Relaxed structures from a DFT study of an O vacancy near the interface of amorphous ZrO2 on amorphous Al2O3

They can include metastable forms and reference structures, such as a clean host or a free molecule. Learned potentials proposed many of the starting structures, and made any amorphous part.

A reaction's end (Al52HO157Zr40, charge +1), relaxed in r2SCAN:
250
Lattice="11 0 0 0 11 0 0 0 23.5601" pbc="T T T"
O 0.694 4.499 0.133
Al 3.272 7.125 0.079
Zr 0.011 6.547 0.154
Zr 4.613 2.242 0.415
Zr 1.103 9.452 0.37
O 9.6 3.082 0.512
O 3.716 5.399 0.548
O 7.065 7.236 0.514
O 2.304 0.136 0.573
Zr 8.119 1.778 0.822
O 10.083 8.276 1.046
Zr 4.47 9.972 1.041
Zr 8.025 8.897 1.065
O 1.652 7.539 1.275
O 4.364 7.763 1.415
O 8.582 10.923 1.433
O 7.433 4.97 1.585
O 0.84 1.926 1.659
O 6.3 9.802 1.764
Zr 5.346 5.778 1.863
O 4.335 1.06 1.988
O 4.995 3.657 1.997
Zr 10.996 3.788 2.147
O 10.207 5.851 2.112
O 0.759 9.793 2.389
O 6.96 1.606 2.604
O 3.333 9.855 2.724
Zr 2.074 0.579 2.757
O 1.62 4.307 3.049
Zr 10.642 8.04 3.048
O 8.492 8.923 3.119
Zr 2.966 7.915 3.251
Zr 8.291 5.331 3.381
O 3.935 6.132 3.368
O 6.644 6.687 3.375
Zr 7.419 10.764 3.441
Zr 5.175 2.37 3.579
O 9.488 3.583 3.567
O 1.246 7.043 3.914
O 3.296 1.57 4.116
O 9.058 0.722 4.218
O 6.944 3.919 4.216
O 9.388 6.947 4.395
O 0.97 0.736 4.462
O 6.044 9.562 4.466
Zr 2.654 4.982 4.585
O 4.397 3.894 4.689
Zr 7.451 7.932 4.874
Zr 8.35 2.499 5.022
O 10.906 8.955 4.96
O 6.466 1.45 5.171
O 3.417 8.364 5.189
Zr 10.406 10.82 5.521
O 1.794 3.386 5.629
O 7.516 5.978 5.715
O 8.473 9.644 5.655
Zr 2.335 1.406 5.961
Zr 5.819 4.751 5.963
O 1.575 5.902 6.149
Zr 10.887 7.139 6.052
Zr 4.771 9.448 6.144
O 4.149 0.416 6.309
O 10.043 1.976 6.288
O 10.165 5.163 6.286
O 4.148 5.907 6.407
O 7.691 3.453 6.722
O 6.494 8.313 6.67
O 1.295 10.86 6.771
O 4.855 3.275 7.191
Zr 0.714 4.113 7.186
Zr 5.77 1.442 7.404
O 1.088 8.089 7.443
Zr 8.475 5.242 7.543
O 7.788 0.807 7.641
Zr 2.873 6.91 7.615
Zr 7.815 9.692 7.58
O 9.923 10.457 7.587
O 9.375 7.315 7.668
O 1.58 2.33 7.916
O 5.826 10.37 7.941
O 6.411 5.329 7.969
O 3.767 8.741 7.998
Zr 9.549 1.617 8.255
O 10.002 3.736 8.434
Zr 0.747 9.875 8.442
O 1.509 5.462 8.534
O 4.026 1.059 8.9
Zr 5.095 4.251 9.016
O 6.195 2.462 9.216
O 4.026 6.085 9.349
O 10.993 0.749 9.532
O 8.381 9.261 9.509
Zr 4.316 10.12 9.51
O 8.596 5.581 9.586
Zr 2.233 1.789 9.782
O 3.22 3.669 9.803
O 2.198 10.489 9.77
Zr 9.483 7.442 9.891
O 8.925 2.179 10.142
O 0.056 8.737 10.065
O 2.27 7.437 10.316
O 5.799 8.446 10.284
Zr 2.078 5.314 10.458
O 0.828 3.665 10.619
Zr 9.627 4.048 10.607
O 5.85 10.96 10.7
Zr 4.28 7.343 10.976
Zr 5.628 1.907 11.079
O 5.636 4.143 11.061
O 10.714 6.059 11.066
Zr 7.291 9.598 11.212
O 3.715 1.615 11.448
O 3.624 9.21 11.416
Zr 10.177 0.86 11.473
O 8.448 7.791 11.604
Zr 1.527 9.007 11.6
O 1.297 1.417 11.764
O 8.213 0.345 11.955
O 8.326 4.487 12.175
O 3.334 5.943 12.175
O 10.195 2.739 12.279
Al 6.615 4.757 12.312
H 6.389 6.487 12.291
O 10.919 10.107 12.329
Al 0.911 3.154 12.368
Al 10.854 6.277 12.846
Al 2.758 1.214 12.91
O 6.474 2.18 12.919
O 1.189 7.471 13.011
O 0.78 4.793 13.161
Al 7.729 7.358 13.208
O 7.019 9.059 13.193
O 2.112 10.471 13.406
Al 8.121 1.371 13.517
O 2.244 2.879 13.548
O 9.221 6.323 13.71
O 4.266 0.64 13.814
Al 2.813 6.595 13.796
O 9.823 0.764 13.866
O 6.684 4.675 14.06
O 3.607 8.202 14.101
Al 0.32 10.693 14.083
Al 8.48 4.572 14.183
Al 5.621 1.567 14.391
Al 3.597 10.017 14.423
O 8.651 2.835 14.475
O 4.45 5.903 14.616
O 7.026 0.495 14.688
Al 1.564 4.077 14.835
Al 6.878 9.735 14.841
O 6.842 7.285 14.905
O 0.857 1.2 15.096
Al 10.23 2.13 15.102
O 2.009 5.821 15.236
Al 4.956 7.566 15.18
Al 5.446 4.657 15.308
O 10.84 3.862 15.442
O 5.216 9.489 15.424
O 10.818 9.643 15.405
O 5.232 2.869 15.53
O 8.233 9.195 15.834
O 3.056 10.767 15.945
O 8.455 5.216 15.979
Al 8.218 7.336 16.136
Al 2.196 1.318 16.235
O 2.395 3.177 16.171
O 9.988 7.094 16.41
O 9.637 1.228 16.51
Al 10.256 5.195 16.613
Al 9.335 10.427 16.556
Al 0.073 8.463 16.698
O 4.348 7.371 16.837
Al 2.275 6.245 16.987
O 5.871 4.903 17.061
Al 4.348 10.311 17.174
O 5.278 0.762 17.338
Al 5.499 2.432 17.302
O 1.644 7.916 17.333
O 7.246 2.848 17.518
Al 7.659 4.645 17.507
O 0.732 5.494 17.527
O 7.355 7.177 17.693
Al 8.5 1.653 17.757
O 10.356 9.699 17.825
O 8.023 10.97 17.817
O 2.479 1.531 17.94
Al 2.536 3.376 17.965
Al 5.612 7.642 18.015
O 9.587 4.363 18.104
O 3.203 5.174 18.065
O 5.553 9.372 18.202
O 2.984 10.068 18.393
O 4.406 3.159 18.578
Al 4.91 4.979 18.637
Al 2.141 8.652 18.877
Al 6.922 10.212 18.923
O 1.159 3.538 19.131
Al 0.146 5.041 19.213
O 7.609 5.104 19.245
O 9.107 2.057 19.331
O 5.31 6.588 19.366
Al 10.688 10.372 19.434
Al 2.669 0.497 19.454
Al 8.003 6.938 19.47
O 0.844 0.63 19.747
O 9.736 6.834 19.655
O 7.667 8.819 19.723
Al 8.806 3.833 19.783
O 0.684 8.978 19.84
O 1.127 6.233 20.154
O 3.052 7.909 20.159
O 6.683 0.419 20.272
Al 0.978 2.305 20.391
O 5.333 4.427 20.448
O 2.733 1.994 20.474
Al 3.962 3.207 20.579
Al 0.006 7.541 20.595
O 9.431 10.78 20.575
Al 8.242 1.276 20.726
O 10.252 4.235 20.735
O 3.73 10.624 20.763
Al 2.686 6.302 21.003
O 7.831 3.046 21.078
Al 5.692 6.071 21.188
O 7.257 6.925 21.195
O 2.968 4.519 21.343
Al 5.257 0.276 21.445
Al 7.229 8.665 21.427
Al 3.947 8.87 21.387
O 5.05 2.216 21.596
O 5.647 9.351 21.703
Al 6.36 3.454 21.854
O 4.303 6.946 21.946
O 0.414 2.396 22.094
O 0.044 8.06 22.299
Al 9.499 10.612 22.325
O 8.427 0.99 22.498
Al 10.313 3.84 22.545
O 6.331 5.058 22.615
O 8.382 9.274 22.606
O 1.927 6.343 22.654
O 9.382 5.491 22.938
O 3.086 8.916 23.041
Al 2.461 4.537 23.111
O 0.033 10.948 23.078
O 5.083 0.342 23.225
O 2.73 2.763 23.432
Al 1.242 1.518 23.484
O 6.563 2.691 23.513
Al 7.715 5.698 23.51

A reaction's end (Al52HO157Zr40, charge +1), relaxed in r2SCAN:
250
Lattice="11 0 0 0 11 0 0 0 23.5601" pbc="T T T"
O 0.685 4.499 0.133
Al 3.261 7.128 0.095
Zr 0 6.55 0.157
Zr 4.612 2.234 0.418
Zr 1.097 9.46 0.373
O 9.588 3.084 0.515
O 7.048 7.234 0.507
O 2.298 0.143 0.569
O 3.709 5.404 0.56
Zr 8.117 1.767 0.817
O 10.073 8.284 1.037
Zr 8.01 8.899 1.063
Zr 4.471 9.971 1.055
O 1.634 7.546 1.291
O 4.357 7.767 1.425
O 8.587 10.914 1.419
O 7.427 4.976 1.588
O 0.835 1.934 1.655
O 6.299 9.805 1.775
Zr 5.347 5.784 1.867
O 4.335 1.053 1.989
O 4.995 3.656 1.997
Zr 10.996 3.795 2.149
O 10.201 5.858 2.105
O 0.744 9.817 2.382
O 6.96 1.598 2.593
O 3.318 9.858 2.729
Zr 2.081 0.595 2.752
Zr 10.635 8.063 3.034
O 1.62 4.32 3.05
O 8.497 8.924 3.111
Zr 2.968 7.923 3.274
Zr 8.296 5.343 3.382
O 3.939 6.14 3.376
O 6.646 6.702 3.374
Zr 7.44 10.77 3.466
Zr 5.196 2.374 3.579
O 9.497 3.606 3.573
O 1.234 7.065 3.94
O 3.309 1.59 4.106
O 9.094 0.758 4.175
O 6.948 3.923 4.21
O 9.398 6.96 4.388
O 0.987 0.767 4.453
O 6.041 9.563 4.456
Zr 2.672 4.973 4.586
O 4.412 3.895 4.702
Zr 7.462 7.941 4.867
O 10.902 8.981 4.945
Zr 8.365 2.511 5.018
O 6.504 1.443 5.157
O 3.426 8.378 5.201
Zr 10.422 10.852 5.497
O 1.802 3.398 5.634
O 8.456 9.717 5.602
O 7.535 5.983 5.699
Zr 2.365 1.427 5.956
Zr 5.837 4.762 5.97
Zr 10.944 7.151 6.01
Zr 4.788 9.474 6.146
O 1.625 5.911 6.151
O 4.181 0.447 6.3
O 10.053 1.981 6.277
O 10.208 5.184 6.287
O 4.187 5.932 6.419
O 7.711 3.472 6.715
O 6.518 8.334 6.663
O 1.34 10.872 6.745
O 4.881 3.297 7.207
Zr 0.748 4.139 7.205
Zr 5.788 1.466 7.434
O 1.11 8.104 7.428
Zr 8.503 5.255 7.527
Zr 7.835 9.731 7.548
Zr 2.91 6.935 7.622
O 9.388 7.347 7.617
O 9.961 10.473 7.556
O 7.811 0.838 7.651
O 1.599 2.342 7.92
O 5.847 10.39 7.937
O 6.446 5.347 7.969
O 3.778 8.777 7.997
Zr 9.586 1.627 8.25
O 10.025 3.747 8.429
Zr 0.804 9.91 8.419
O 1.541 5.498 8.54
O 4.042 1.071 8.893
Zr 5.135 4.283 9.039
O 6.219 2.485 9.235
O 4.072 6.116 9.371
O 0.025 0.749 9.523
O 8.415 9.312 9.457
Zr 4.353 10.133 9.534
O 8.639 5.612 9.567
Zr 2.273 1.821 9.785
O 3.251 3.693 9.798
Zr 9.574 7.476 9.786
O 2.238 10.493 9.8
O 0.121 8.757 10.025
O 8.965 2.184 10.14
O 5.827 8.501 10.249
O 2.317 7.457 10.339
Zr 2.107 5.346 10.47
O 0.857 3.682 10.619
Zr 9.629 4.067 10.612
O 5.885 0.01 10.7
O 10.747 6.059 11.037
Zr 4.371 7.346 11.016
Zr 5.663 1.971 11.121
O 5.665 4.168 11.087
Zr 7.336 9.639 11.164
Zr 10.209 0.88 11.466
O 3.747 1.647 11.468
O 8.616 7.909 11.49
O 3.681 9.207 11.466
Zr 1.57 9.024 11.581
O 1.322 1.436 11.759
O 8.24 0.351 11.951
O 8.283 4.449 12.176
O 3.322 5.952 12.192
O 10.217 2.762 12.288
Al 6.594 5.064 12.252
O 10.941 10.121 12.305
Al 0.931 3.174 12.364
Al 10.849 6.287 12.817
Al 2.77 1.22 12.912
Al 7.773 7.286 12.884
O 6.485 2.131 12.966
O 1.166 7.483 13.001
O 0.794 4.813 13.167
O 7.081 8.961 13.167
O 2.107 10.481 13.412
Al 8.125 1.357 13.516
O 2.242 2.878 13.567
O 9.207 6.325 13.659
O 4.265 0.611 13.821
Al 2.719 6.587 13.784
O 9.834 0.769 13.853
Al 8.453 4.538 14.111
O 6.635 4.739 14.086
Al 0.315 10.683 14.073
O 3.487 8.185 14.168
Al 5.63 1.508 14.404
Al 3.577 10.004 14.426
O 8.636 2.823 14.484
O 7.045 0.442 14.692
O 4.39 5.877 14.671
H 6.652 6.225 14.653
Al 1.554 4.071 14.849
Al 6.878 9.692 14.776
O 6.713 7.148 15.04
O 0.852 1.178 15.116
Al 10.226 2.114 15.105
Al 4.801 7.561 15.239
Al 5.344 4.57 15.319
O 1.963 5.818 15.258
O 10.837 3.838 15.448
O 5.222 9.418 15.365
O 10.779 9.625 15.388
O 5.207 2.798 15.545
O 8.185 9.109 15.811
O 8.44 5.228 15.955
O 3.07 10.756 15.961
Al 2.193 1.309 16.243
O 2.398 3.17 16.182
Al 8.238 7.286 16.162
O 9.998 7.072 16.413
O 9.605 1.189 16.488
Al 9.291 10.383 16.53
Al 10.254 5.173 16.607
Al 0.063 8.457 16.689
O 4.259 7.364 16.901
Al 2.264 6.238 17.009
O 5.837 4.865 17.054
Al 4.308 10.308 17.227
Al 5.484 2.401 17.33
O 1.618 7.907 17.345
O 5.276 0.73 17.387
O 7.232 2.822 17.503
Al 7.641 4.622 17.487
O 0.717 5.477 17.543
Al 8.478 1.617 17.74
O 7.337 7.146 17.702
O 10.325 9.682 17.81
O 7.991 10.933 17.79
O 2.47 1.518 17.95
Al 2.518 3.365 17.979
Al 5.588 7.614 18.027
O 9.556 4.34 18.082
O 3.188 5.15 18.083
O 5.524 9.343 18.198
O 2.945 10.06 18.415
O 4.394 3.135 18.595
Al 4.899 4.952 18.653
Al 2.113 8.635 18.889
Al 6.894 10.193 18.914
O 1.133 3.524 19.134
Al 0.123 5.033 19.222
O 7.581 5.074 19.231
O 9.085 2.027 19.313
O 5.294 6.564 19.376
Al 10.66 10.36 19.42
Al 2.64 0.49 19.476
Al 7.982 6.909 19.472
O 0.815 0.621 19.748
O 9.718 6.801 19.651
O 7.643 8.798 19.714
Al 8.782 3.805 19.765
O 0.649 8.964 19.834
O 1.107 6.221 20.168
O 3.03 7.902 20.171
O 6.664 0.401 20.263
Al 0.946 2.298 20.396
O 2.702 1.988 20.489
O 5.312 4.412 20.462
Al 3.937 3.195 20.6
Al 10.979 7.527 20.596
O 9.408 10.759 20.566
Al 8.223 1.255 20.718
O 10.223 4.21 20.726
O 3.712 10.618 20.771
Al 2.668 6.297 21.016
O 7.804 3.022 21.055
Al 5.675 6.058 21.2
O 7.243 6.909 21.194
Al 5.245 0.263 21.448
O 2.95 4.516 21.355
Al 7.214 8.651 21.422
Al 3.931 8.861 21.397
O 5.033 2.2 21.6
O 5.634 9.341 21.694
Al 6.347 3.44 21.852
O 4.291 6.941 21.952
O 0.4 2.397 22.101
O 0.023 8.051 22.293
Al 9.489 10.599 22.32
O 8.422 0.983 22.488
Al 10.3 3.839 22.548
O 6.324 5.044 22.617
O 8.366 9.265 22.6
O 1.918 6.348 22.668
O 9.373 5.489 22.933
O 3.077 8.913 23.05
Al 2.454 4.538 23.125
O 0.028 10.943 23.063
O 5.082 0.329 23.227
O 2.729 2.766 23.438
Al 1.238 1.522 23.483
O 6.559 2.68 23.507
Al 7.706 5.695 23.509

A reaction's end (Al52HO157Zr40, charge +1), relaxed in HSE06:
250
Lattice="11 0 0 0 11 0 0 0 23.5601" pbc="T T T"
Al 3.277 7.127 0.087
O 0.697 4.501 0.155
Zr 0.015 6.544 0.17
Zr 4.612 2.232 0.428
Zr 1.095 9.455 0.382
O 9.6 3.075 0.523
O 7.104 7.247 0.491
O 2.286 0.14 0.586
O 3.728 5.405 0.558
Zr 8.111 1.792 0.811
Zr 8.038 8.886 1.049
Zr 4.46 9.974 1.044
O 10.082 8.265 1.06
O 1.642 7.552 1.273
O 4.359 7.755 1.433
O 8.547 10.937 1.426
O 7.413 4.984 1.595
O 0.846 1.938 1.678
O 6.295 9.78 1.732
Zr 5.329 5.76 1.896
O 4.346 1.053 1.995
O 4.982 3.651 2.011
O 10.211 5.839 2.114
Zr 10.99 3.8 2.166
O 0.74 9.806 2.379
O 6.961 1.628 2.614
O 3.308 9.849 2.701
Zr 2.055 0.57 2.761
O 1.588 4.311 3.098
Zr 10.65 8.047 3.061
O 8.486 8.937 3.111
Zr 2.978 7.912 3.247
Zr 8.284 5.343 3.385
O 3.927 6.122 3.378
O 6.654 6.692 3.38
Zr 7.41 10.767 3.362
Zr 5.159 2.373 3.598
O 9.468 3.582 3.564
O 1.261 7.07 3.904
O 3.283 1.558 4.118
O 6.95 3.947 4.222
O 8.989 0.682 4.27
O 9.396 6.954 4.388
O 0.953 0.723 4.458
O 6.098 9.625 4.484
Zr 2.663 4.973 4.602
O 4.405 3.899 4.701
Zr 7.469 7.953 4.877
Zr 8.328 2.498 5.019
O 10.926 8.955 4.954
O 3.478 8.393 5.148
O 6.411 1.539 5.214
Zr 10.391 10.808 5.534
O 1.812 3.389 5.655
O 7.526 6.005 5.724
O 8.546 9.548 5.72
Zr 2.309 1.398 5.95
Zr 5.843 4.756 5.971
O 1.598 5.919 6.148
Zr 10.905 7.152 6.066
Zr 4.785 9.47 6.147
O 4.116 0.428 6.35
O 10.021 1.947 6.278
O 10.209 5.176 6.298
O 4.163 5.908 6.421
O 7.737 3.49 6.699
O 6.492 8.347 6.656
O 1.256 10.87 6.766
O 4.892 3.303 7.204
Zr 0.743 4.125 7.202
Zr 5.759 1.458 7.418
O 1.116 8.103 7.437
Zr 8.51 5.252 7.529
O 7.78 0.82 7.634
Zr 2.895 6.911 7.612
Zr 7.81 9.716 7.585
O 9.915 10.475 7.606
O 9.438 7.279 7.689
O 1.603 2.326 7.92
O 5.823 10.386 7.938
O 6.443 5.332 7.962
O 3.793 8.736 7.984
Zr 9.557 1.615 8.245
O 10.036 3.726 8.424
Zr 0.744 9.887 8.443
O 1.55 5.463 8.528
O 4.086 1.083 8.967
Zr 5.132 4.277 9.015
O 6.216 2.485 9.208
O 4.042 6.093 9.362
O 10.996 0.744 9.527
O 8.351 9.214 9.486
Zr 4.33 10.119 9.503
O 8.626 5.569 9.569
O 2.22 10.513 9.708
Zr 2.253 1.794 9.786
O 3.255 3.668 9.786
Zr 9.493 7.427 9.89
O 8.958 2.181 10.127
O 0.061 8.737 10.057
O 2.27 7.419 10.326
O 5.771 8.463 10.303
Zr 2.122 5.299 10.441
O 0.866 3.674 10.621
Zr 9.645 4.044 10.597
O 5.856 10.957 10.713
Zr 5.588 1.905 11.034
Zr 4.258 7.36 10.984
O 5.643 4.137 11.051
O 10.707 6.051 11.065
Zr 7.294 9.588 11.206
O 3.586 9.219 11.389
Zr 10.194 0.865 11.462
O 3.694 1.635 11.464
O 8.452 7.789 11.591
Zr 1.511 8.986 11.605
O 1.298 1.415 11.751
O 8.245 0.317 11.928
O 8.339 4.477 12.155
O 3.338 5.944 12.169
O 10.208 2.743 12.25
Al 6.633 4.732 12.299
H 6.406 6.471 12.282
O 10.935 10.112 12.32
Al 0.917 3.153 12.366
Al 10.856 6.261 12.84
Al 2.745 1.206 12.918
O 6.467 2.157 12.869
O 1.182 7.466 13.002
O 0.782 4.786 13.171
Al 7.735 7.344 13.194
O 7.029 9.046 13.176
O 2.107 10.469 13.418
Al 8.121 1.359 13.481
O 2.221 2.861 13.562
O 9.223 6.308 13.702
O 4.255 0.64 13.814
O 9.833 0.772 13.84
Al 2.82 6.581 13.798
O 6.69 4.664 14.046
O 3.606 8.196 14.092
Al 0.316 10.691 14.083
Al 8.485 4.566 14.175
Al 5.624 1.565 14.355
O 8.649 2.826 14.442
Al 3.599 10.017 14.43
O 7.023 0.486 14.649
O 4.457 5.9 14.61
Al 1.547 4.067 14.842
Al 6.877 9.726 14.819
O 6.848 7.285 14.893
O 0.841 1.188 15.114
Al 10.217 2.122 15.093
O 2.01 5.81 15.236
Al 4.957 7.566 15.173
Al 5.454 4.652 15.296
O 10.822 3.856 15.444
O 5.216 9.486 15.4
O 10.803 9.641 15.404
O 5.241 2.86 15.51
O 8.221 9.198 15.833
O 8.45 5.206 15.979
O 3.062 10.771 15.952
Al 8.21 7.34 16.133
Al 2.186 1.315 16.239
O 2.381 3.169 16.177
O 9.976 7.096 16.411
O 9.604 1.225 16.494
Al 10.239 5.189 16.617
Al 9.323 10.426 16.557
Al 0.06 8.466 16.7
O 4.36 7.371 16.826
Al 2.25 6.236 16.988
O 5.862 4.891 17.053
Al 4.338 10.324 17.19
Al 5.492 2.438 17.29
O 1.631 7.911 17.34
O 5.274 0.768 17.362
O 7.237 2.85 17.513
Al 7.647 4.646 17.509
O 0.712 5.491 17.531
O 7.351 7.17 17.691
Al 8.482 1.651 17.753
O 10.357 9.711 17.823
O 8.016 10.968 17.822
O 2.467 1.527 17.944
Al 2.53 3.37 17.969
Al 5.611 7.642 18.009
O 9.577 4.364 18.112
O 3.187 5.173 18.057
O 5.545 9.372 18.196
O 2.97 10.064 18.401
O 4.396 3.165 18.567
Al 4.893 4.981 18.626
Al 2.125 8.649 18.886
Al 6.908 10.216 18.922
O 1.155 3.539 19.138
Al 0.135 5.037 19.221
O 7.6 5.103 19.245
O 9.088 2.055 19.324
O 5.296 6.585 19.356
Al 10.68 10.376 19.437
Al 2.658 0.497 19.458
Al 7.997 6.936 19.47
O 9.727 6.826 19.673
O 7.657 8.822 19.716
O 0.837 0.632 19.761
Al 8.795 3.829 19.783
O 0.662 8.973 19.841
O 1.117 6.226 20.169
O 3.029 7.913 20.178
O 6.672 0.414 20.28
Al 0.978 2.311 20.401
O 5.315 4.43 20.444
O 2.731 1.998 20.469
Al 3.952 3.214 20.588
Al 10.998 7.534 20.608
O 9.425 10.789 20.576
Al 8.229 1.276 20.722
O 10.244 4.212 20.743
O 3.719 10.624 20.766
Al 2.676 6.303 21.02
O 7.811 3.039 21.066
Al 5.687 6.071 21.179
O 7.241 6.938 21.181
Al 5.243 0.273 21.449
O 2.961 4.521 21.36
Al 7.22 8.674 21.42
Al 3.938 8.871 21.395
O 5.037 2.221 21.607
O 5.638 9.356 21.698
Al 6.35 3.453 21.852
O 4.298 6.946 21.945
O 0.427 2.4 22.111
O 0.044 8.041 22.314
Al 9.493 10.626 22.325
O 8.429 1.007 22.498
Al 10.319 3.84 22.56
O 6.348 5.059 22.598
O 8.373 9.289 22.602
O 1.928 6.339 22.674
O 9.391 5.483 22.954
Al 2.466 4.54 23.127
O 3.093 8.921 23.059
O 0.023 10.936 23.088
O 5.054 0.341 23.227
Al 1.243 1.531 23.506
O 6.551 2.688 23.517
O 2.741 2.769 23.453
Al 7.718 5.691 23.517
